Relaxed crystal structures

CoO(OH) (Pmn21), relaxed in r2SCAN:
{"group": "Pmn2_1", "cell": {"a": 2.84, "b": 4.137, "c": 4.637}, "sites": [["Co", "2a", 0, 0.2431, 0], ["O", "2a", 0, 0.0095, 0.3539], ["O", "2a", 0, 0.4926, 0.6479], ["H", "2a", 0, 0.2802, 0.5129]]}
